Relaxed surfaces of YZn2Pr2Ca (P4/mmm)

Miller indices refer to the conventional cell with roughly a = 3.7 Å, c = 12.9 Å. A slab's termination, or an adsorbate's site, needn't be the most stable one. Unless it was free, the lattice is the bulk crystal's, which may come from another functional.

A (001) slab (2 Ca, 4 Pr, 2 Y and 4 Zn atoms, net moment 0.3 μB), relaxed in r2SCAN with the first 7 atoms held:
12
Lattice="3.6745 0 0 0 3.6745 0 0 0 38.528" pbc="T T F"
Zn 1.837 1.837 12.904
Pr 0 0 14.763
Ca 1.837 1.837 17.764
Pr 0 0 20.764
Zn 1.837 1.837 22.624
Y 0 0 24.256
Zn 1.837 1.837 25.888
Pr 0 0 7.813
Zn 1.837 1.837 9.598
Y 0 0 11.273
Pr 0 0 27.738
Ca 1.837 1.837 30.588
